Relaxed structures from a DFT study of O at the Σ5 (310)[001] symmetric tilt grain boundary in fcc Ir

They can include metastable forms and reference structures, such as a clean host or a free molecule. Learned potentials proposed many of the starting structures, and made any amorphous part.

A slab (Ir175O), relaxed in r2SCAN with the first 24 atoms held:
176
Lattice="7.69 6.0794 0 -7.69 6.0794 0 0 0 39.18" pbc="T T F"
Ir -0.961 1.838 17.777
Ir -4.806 7.916 17.777
Ir -0.96 7.917 17.777
Ir 2.884 7.917 17.777
Ir -2.883 3.642 18.5
Ir 0.962 3.641 18.5
Ir -2.883 9.721 18.5
Ir 0.962 9.721 18.5
Ir -4.806 5.579 18.999
Ir -0.961 5.579 18.999
Ir 2.884 5.579 18.999
Ir 6.73 5.579 18.999
Ir -0.961 2.539 20.18
Ir 2.884 2.539 20.18
Ir -0.96 8.618 20.18
Ir 2.884 8.618 20.18
Ir -6.728 6.681 20.678
Ir -2.883 6.681 20.678
Ir 0.962 6.681 20.678
Ir 4.807 6.681 20.678
Ir -4.806 4.878 21.401
Ir -0.961 4.878 21.401
Ir 2.884 4.877 21.401
Ir -0.96 10.957 21.401
Ir -2.888 3.673 6.489
Ir 0.957 3.673 6.489
Ir -2.888 9.752 6.489
Ir 0.957 9.752 6.489
Ir -4.81 5.446 7.029
Ir -0.965 5.446 7.029
Ir 2.88 5.446 7.029
Ir 6.725 5.446 7.029
Ir 0.959 1.214 7.558
Ir -2.886 7.294 7.558
Ir 0.959 7.294 7.558
Ir 4.804 7.294 7.558
Ir -0.965 3.027 8.088
Ir 2.88 3.027 8.088
Ir -0.964 9.106 8.088
Ir 2.88 9.106 8.088
Ir -2.885 4.9 8.759
Ir 0.96 4.9 8.759
Ir 4.805 4.9 8.759
Ir 0.96 10.98 8.759
Ir -4.807 6.737 9.354
Ir -0.962 6.737 9.354
Ir 2.883 6.737 9.354
Ir 6.728 6.737 9.354
Ir -2.885 2.44 9.96
Ir 0.96 2.44 9.96
Ir -2.885 8.52 9.96
Ir 0.96 8.52 9.96
Ir -4.807 4.263 10.562
Ir -0.962 4.263 10.562
Ir 2.883 4.263 10.562
Ir -0.962 10.342 10.562
Ir -6.73 6.093 11.166
Ir -2.885 6.093 11.166
Ir 0.96 6.093 11.166
Ir 4.805 6.093 11.166
Ir -0.963 1.834 11.795
Ir -4.808 7.913 11.795
Ir -0.963 7.913 11.795
Ir 2.882 7.913 11.795
Ir -2.885 3.656 12.393
Ir 0.96 3.656 12.393
Ir -2.885 9.735 12.393
Ir 0.96 9.735 12.393
Ir -4.806 5.466 12.983
Ir -0.961 5.466 12.983
Ir 2.884 5.466 12.983
Ir 6.729 5.466 12.983
Ir 0.96 1.23 13.615
Ir -2.884 7.309 13.615
Ir 0.96 7.309 13.615
Ir 4.805 7.309 13.615
Ir -0.962 3.044 14.23
Ir 2.883 3.045 14.23
Ir -0.962 9.124 14.23
Ir 2.883 9.124 14.23
Ir -2.885 4.873 14.826
Ir 0.96 4.872 14.826
Ir 4.805 4.872 14.826
Ir 0.96 10.952 14.826
Ir -4.806 6.686 15.397
Ir -0.961 6.686 15.397
Ir 2.884 6.686 15.397
Ir 6.729 6.686 15.397
Ir -2.884 2.422 16.051
Ir 0.961 2.422 16.051
Ir -2.884 8.502 16.051
Ir 0.961 8.502 16.051
Ir -4.805 4.273 16.672
Ir -0.96 4.273 16.672
Ir 2.884 4.273 16.672
Ir -0.96 10.353 16.672
Ir -6.729 6.066 17.274
Ir -2.883 6.067 17.275
Ir 0.962 6.066 17.274
Ir 4.807 6.066 17.275
Ir -2.884 3.026 21.91
Ir 0.961 3.026 21.905
Ir -2.882 9.105 21.903
Ir 0.962 9.107 21.905
Ir -0.96 1.233 22.506
Ir -4.803 7.313 22.505
Ir -0.963 7.313 22.505
Ir 2.883 7.313 22.505
Ir -6.727 5.462 23.128
Ir -2.885 5.457 23.136
Ir 0.959 5.463 23.125
Ir 4.805 5.461 23.126
Ir -0.96 3.646 23.78
Ir 2.883 3.645 23.78
Ir -0.962 9.726 23.781
Ir 2.881 9.725 23.782
Ir 0.96 1.831 24.349
Ir 4.807 7.913 24.348
Ir -2.885 7.909 24.355
Ir 0.959 7.911 24.351
Ir -4.805 6.081 24.948
Ir -0.962 6.083 24.948
Ir 2.88 6.085 24.947
Ir 6.727 6.081 24.953
Ir -2.883 4.261 25.583
Ir 0.961 4.268 25.559
Ir 4.803 4.266 25.561
Ir 0.958 10.347 25.561
Ir -0.959 2.425 26.195
Ir 2.885 2.425 26.191
Ir -0.963 8.502 26.196
Ir 2.876 8.508 26.202
Ir -6.725 6.697 26.783
Ir -2.886 6.692 26.782
Ir 0.962 6.697 26.78
Ir 4.802 6.701 26.771
Ir -4.818 4.873 27.402
Ir -0.949 4.874 27.399
Ir 2.886 4.87 27.381
Ir -0.972 10.95 27.384
Ir -2.883 3.054 28.004
Ir 0.956 3.054 28.002
Ir -2.884 9.128 28.019
Ir 0.956 9.126 28.019
Ir -0.973 1.222 28.609
Ir -4.81 7.305 28.612
Ir -0.96 7.303 28.621
Ir 2.899 7.294 28.607
Ir -6.737 5.477 29.206
Ir -2.88 5.491 29.223
Ir 0.963 5.483 29.21
Ir 4.809 5.478 29.247
Ir -0.97 3.681 29.823
Ir 2.896 3.698 29.822
Ir -0.963 9.773 29.816
Ir 2.894 9.751 29.813
Ir 0.954 1.861 30.388
Ir -2.89 7.922 30.433
Ir 0.944 7.935 30.419
Ir 4.805 7.903 30.477
Ir 6.706 6.098 31.045
Ir -4.816 6.042 31.07
Ir -0.977 6.075 31.079
Ir 2.921 6.076 31.084
Ir -2.885 4.203 31.62
Ir 0.983 4.264 31.615
Ir 4.733 4.305 31.635
Ir 0.966 10.354 31.602
Ir -0.926 2.416 32.127
Ir 2.839 2.373 32.13
Ir 2.856 8.494 32.122
Ir -0.854 8.433 32.294
Ir -2.928 6.628 32.685
Ir -6.763 6.712 32.662
Ir 0.988 6.691 32.653
O -1.987 9.697 33.146

A slab (Ir176O), relaxed in r2SCAN with the first 24 atoms held:
177
Lattice="7.69 6.0794 0 -7.69 6.0794 0 0 0 39.18" pbc="T T F"
Ir -0.961 1.838 17.777
Ir -4.806 7.916 17.777
Ir -0.96 7.917 17.777
Ir 2.884 7.917 17.777
Ir -2.883 3.642 18.5
Ir 0.962 3.641 18.5
Ir -2.883 9.721 18.5
Ir 0.962 9.721 18.5
Ir -4.806 5.579 18.999
Ir -0.961 5.579 18.999
Ir 2.884 5.579 18.999
Ir 6.73 5.579 18.999
Ir -0.961 2.539 20.18
Ir 2.884 2.539 20.18
Ir -0.96 8.618 20.18
Ir 2.884 8.618 20.18
Ir -6.728 6.681 20.678
Ir -2.883 6.681 20.678
Ir 0.962 6.681 20.678
Ir 4.807 6.681 20.678
Ir -4.806 4.878 21.401
Ir -0.961 4.878 21.401
Ir 2.884 4.877 21.401
Ir -0.96 10.957 21.401
O 1.867 6.599 5.961
Ir 0.911 3.594 6.489
Ir -2.904 3.67 6.492
Ir -2.877 9.733 6.502
Ir 0.967 9.838 6.467
Ir 2.981 5.397 6.885
Ir -1.008 5.417 7.037
Ir -4.807 5.453 7.033
Ir 6.729 5.459 7.041
Ir 0.869 7.351 7.474
Ir 0.96 1.203 7.567
Ir -2.893 7.29 7.561
Ir 4.835 7.298 7.576
Ir -0.984 3.014 8.104
Ir 2.876 3.044 8.092
Ir -0.953 9.101 8.082
Ir 2.876 9.116 8.12
Ir 0.958 4.896 8.732
Ir 4.795 4.893 8.749
Ir -2.902 4.895 8.778
Ir 0.961 10.979 8.772
Ir -0.953 6.738 9.344
Ir -4.809 6.731 9.363
Ir 2.887 6.731 9.358
Ir 6.728 6.725 9.375
Ir 0.967 8.505 9.943
Ir -2.89 2.436 9.963
Ir 0.965 2.445 9.958
Ir -2.889 8.522 9.96
Ir -4.812 4.265 10.577
Ir -0.958 4.268 10.559
Ir 2.878 4.265 10.553
Ir -0.949 10.333 10.575
Ir -6.729 6.096 11.174
Ir -2.885 6.094 11.173
Ir 0.96 6.09 11.152
Ir 4.799 6.086 11.161
Ir -0.961 1.835 11.797
Ir -4.807 7.914 11.797
Ir -0.962 7.911 11.792
Ir 2.877 7.909 11.792
Ir -2.878 3.657 12.391
Ir 0.959 3.655 12.393
Ir -2.885 9.735 12.393
Ir 0.958 9.736 12.402
Ir -4.805 5.465 12.988
Ir -0.961 5.466 12.984
Ir 2.881 5.464 12.98
Ir 6.722 5.469 12.98
Ir 0.961 1.23 13.62
Ir -2.885 7.31 13.616
Ir 0.959 7.307 13.614
Ir 4.804 7.31 13.615
Ir -0.96 3.044 14.232
Ir 2.884 3.044 14.23
Ir -0.965 9.124 14.23
Ir 2.881 9.121 14.224
Ir -2.884 4.871 14.828
Ir 0.96 4.872 14.826
Ir 4.803 4.872 14.827
Ir 0.962 10.952 14.828
Ir -4.805 6.686 15.398
Ir -0.962 6.686 15.397
Ir 2.883 6.687 15.396
Ir 6.727 6.686 15.397
Ir 0.959 8.501 16.05
Ir -2.883 2.422 16.051
Ir 0.961 2.423 16.052
Ir -2.885 8.503 16.053
Ir -4.804 4.273 16.672
Ir -0.961 4.273 16.673
Ir 2.884 4.274 16.673
Ir -0.962 10.353 16.672
Ir -6.728 6.065 17.272
Ir -2.883 6.066 17.274
Ir 0.962 6.066 17.275
Ir 4.806 6.067 17.275
Ir -2.884 3.026 21.904
Ir 0.961 3.026 21.904
Ir -2.884 9.106 21.904
Ir 0.962 9.106 21.904
Ir -0.961 1.233 22.507
Ir -4.805 7.313 22.507
Ir -0.961 7.313 22.507
Ir 2.885 7.313 22.507
Ir -6.729 5.462 23.127
Ir -2.884 5.462 23.127
Ir 0.961 5.462 23.127
Ir 4.806 5.462 23.127
Ir -0.961 3.646 23.781
Ir 2.884 3.646 23.781
Ir -0.961 9.725 23.781
Ir 2.884 9.725 23.781
Ir 0.96 1.832 24.352
Ir -2.885 7.912 24.352
Ir 0.96 7.912 24.352
Ir 4.805 7.912 24.352
Ir -4.807 6.084 24.948
Ir -0.962 6.084 24.948
Ir 2.883 6.084 24.948
Ir 6.728 6.084 24.948
Ir -2.885 4.269 25.563
Ir 0.961 4.269 25.563
Ir 4.805 4.269 25.563
Ir 0.96 10.349 25.563
Ir -0.961 2.426 26.195
Ir 2.884 2.426 26.195
Ir -0.961 8.506 26.195
Ir 2.884 8.506 26.195
Ir -6.73 6.695 26.785
Ir -2.885 6.695 26.785
Ir 0.96 6.695 26.785
Ir 4.805 6.695 26.785
Ir -4.808 4.873 27.383
Ir -0.963 4.873 27.383
Ir 2.882 4.873 27.383
Ir -0.963 10.952 27.383
Ir -2.885 3.052 28.012
Ir 0.96 3.052 28.012
Ir -2.885 9.132 28.012
Ir 0.96 9.132 28.012
Ir -0.962 1.222 28.615
Ir -4.807 7.302 28.615
Ir -0.962 7.302 28.615
Ir 2.883 7.302 28.615
Ir -6.73 5.479 29.218
Ir -2.885 5.479 29.218
Ir 0.96 5.479 29.218
Ir 4.805 5.479 29.218
Ir -0.962 3.696 29.823
Ir 2.883 3.696 29.823
Ir -0.962 9.776 29.823
Ir 2.883 9.776 29.823
Ir 0.96 1.86 30.419
Ir -2.885 7.939 30.419
Ir 0.96 7.939 30.419
Ir 4.805 7.939 30.419
Ir -4.81 6.066 31.09
Ir -0.965 6.066 31.09
Ir 2.88 6.066 31.09
Ir 6.725 6.066 31.09
Ir -2.886 4.253 31.62
Ir 0.959 4.253 31.62
Ir 4.804 4.253 31.62
Ir 0.959 10.333 31.62
Ir -0.965 2.405 32.149
Ir 2.88 2.405 32.149
Ir -0.965 8.485 32.149
Ir 2.88 8.485 32.149
Ir -6.733 6.712 32.689
Ir -2.888 6.712 32.688
Ir 0.957 6.712 32.688
Ir 4.802 6.712 32.689

A slab (Ir176O), relaxed in r2SCAN with the first 24 atoms held:
177
Lattice="7.69 6.0794 0 -7.69 6.0794 0 0 0 39.18" pbc="T T F"
Ir -0.961 1.838 17.777
Ir -4.806 7.916 17.777
Ir -0.96 7.917 17.777
Ir 2.884 7.917 17.777
Ir -2.883 3.642 18.5
Ir 0.962 3.641 18.5
Ir -2.883 9.721 18.5
Ir 0.962 9.721 18.5
Ir -4.806 5.579 18.999
Ir -0.961 5.579 18.999
Ir 2.884 5.579 18.999
Ir 6.73 5.579 18.999
Ir -0.961 2.539 20.18
Ir 2.884 2.539 20.18
Ir -0.96 8.618 20.18
Ir 2.884 8.618 20.18
Ir -6.728 6.681 20.678
Ir -2.883 6.681 20.678
Ir 0.962 6.681 20.678
Ir 4.807 6.681 20.678
Ir -4.806 4.878 21.401
Ir -0.961 4.878 21.401
Ir 2.884 4.877 21.401
Ir -0.96 10.957 21.401
Ir -2.887 3.673 6.49
Ir 0.958 3.673 6.49
Ir -2.887 9.752 6.49
Ir 0.958 9.752 6.49
Ir -4.809 5.446 7.029
Ir -0.964 5.446 7.029
Ir 2.881 5.446 7.029
Ir 6.726 5.446 7.029
Ir 0.959 1.214 7.559
Ir -2.886 7.294 7.559
Ir 0.959 7.294 7.559
Ir 4.804 7.294 7.559
Ir -0.964 3.027 8.088
Ir 2.881 3.027 8.088
Ir -0.964 9.106 8.088
Ir 2.881 9.106 8.088
Ir -2.885 4.9 8.759
Ir 0.96 4.9 8.759
Ir 4.805 4.9 8.759
Ir 0.96 10.979 8.759
Ir -4.807 6.737 9.355
Ir -0.962 6.737 9.355
Ir 2.883 6.737 9.355
Ir 6.728 6.737 9.355
Ir -2.884 2.44 9.961
Ir 0.961 2.44 9.961
Ir -2.884 8.52 9.961
Ir 0.961 8.52 9.961
Ir -4.807 4.263 10.563
Ir -0.962 4.263 10.563
Ir 2.883 4.263 10.563
Ir -0.962 10.342 10.563
Ir -6.73 6.093 11.166
Ir -2.885 6.093 11.166
Ir 0.96 6.093 11.166
Ir 4.805 6.093 11.166
Ir -0.963 1.834 11.796
Ir -4.808 7.913 11.796
Ir -0.963 7.913 11.796
Ir 2.882 7.913 11.796
Ir -2.885 3.656 12.393
Ir 0.96 3.656 12.393
Ir -2.885 9.735 12.393
Ir 0.96 9.735 12.393
Ir -4.806 5.466 12.983
Ir -0.961 5.466 12.983
Ir 2.884 5.466 12.983
Ir 6.729 5.466 12.983
Ir 0.96 1.23 13.616
Ir -2.884 7.309 13.616
Ir 0.961 7.309 13.616
Ir 4.805 7.309 13.616
Ir -0.962 3.044 14.23
Ir 2.883 3.045 14.23
Ir -0.962 9.124 14.23
Ir 2.883 9.124 14.23
Ir -2.885 4.872 14.826
Ir 0.96 4.872 14.826
Ir 4.805 4.872 14.827
Ir 0.96 10.952 14.826
Ir -4.806 6.686 15.397
Ir -0.961 6.686 15.398
Ir 2.884 6.686 15.398
Ir 6.729 6.686 15.398
Ir -2.884 2.422 16.051
Ir 0.961 2.422 16.051
Ir -2.884 8.502 16.051
Ir 0.961 8.502 16.051
Ir -4.805 4.273 16.672
Ir -0.96 4.273 16.672
Ir 2.884 4.273 16.672
Ir -0.961 10.353 16.672
Ir -6.729 6.066 17.274
Ir -2.884 6.066 17.275
Ir 0.961 6.066 17.274
Ir 4.807 6.066 17.275
Ir -2.883 3.025 21.907
Ir 0.961 3.026 21.905
Ir -2.883 9.105 21.903
Ir 0.962 9.106 21.906
Ir -0.96 1.232 22.507
Ir -4.803 7.312 22.506
Ir -0.961 7.312 22.505
Ir 2.885 7.312 22.507
Ir -6.727 5.462 23.127
Ir -2.883 5.46 23.13
Ir 0.961 5.462 23.127
Ir 4.807 5.46 23.128
Ir -0.96 3.645 23.78
Ir 2.885 3.645 23.781
Ir -0.96 9.725 23.781
Ir 2.884 9.725 23.78
Ir 0.962 1.831 24.351
Ir -2.883 7.912 24.353
Ir 0.961 7.91 24.352
Ir 4.807 7.91 24.354
Ir -4.804 6.084 24.948
Ir -0.962 6.084 24.948
Ir 2.884 6.082 24.949
Ir 6.73 6.082 24.949
Ir -2.882 4.268 25.563
Ir 0.961 4.268 25.561
Ir 4.807 4.269 25.565
Ir 0.963 10.348 25.561
Ir -0.954 2.428 26.192
Ir 2.885 2.426 26.196
Ir -0.959 8.505 26.197
Ir 2.88 8.507 26.192
Ir -6.728 6.694 26.784
Ir -2.884 6.696 26.787
Ir 0.962 6.694 26.784
Ir 4.807 6.69 26.787
Ir -4.808 4.875 27.384
Ir -0.958 4.875 27.384
Ir 2.884 4.869 27.385
Ir -0.962 10.948 27.385
Ir -2.883 3.063 27.987
Ir 0.964 3.051 28.015
Ir -2.883 9.132 28.017
Ir 0.961 9.13 28.014
Ir -0.969 1.229 28.597
Ir -4.806 7.297 28.619
Ir -0.958 7.297 28.619
Ir 2.893 7.31 28.598
Ir -6.735 5.476 29.217
Ir -2.882 5.484 29.222
Ir 0.97 5.476 29.218
Ir 4.807 5.465 29.241
Ir -0.967 3.692 29.822
Ir 2.888 3.691 29.839
Ir -0.962 9.77 29.838
Ir 2.892 9.773 29.82
Ir 0.951 1.86 30.42
Ir 0.973 7.941 30.419
Ir 4.806 7.94 30.407
Ir -2.881 7.952 30.425
Ir 2.872 6.091 31.039
Ir 6.74 6.091 31.04
Ir -4.808 6.053 31.088
Ir -0.96 6.053 31.088
Ir -2.883 4.247 31.613
Ir 0.963 4.254 31.617
Ir 0.961 10.334 31.616
Ir 4.808 4.189 31.726
Ir -0.972 2.393 32.158
Ir 2.862 2.374 32.155
Ir -0.94 8.453 32.154
Ir 2.893 8.473 32.158
Ir -6.737 6.7 32.686
Ir -2.884 6.689 32.686
Ir 0.969 6.701 32.686
Ir 4.805 6.731 32.736
O 4.803 5.064 33.533
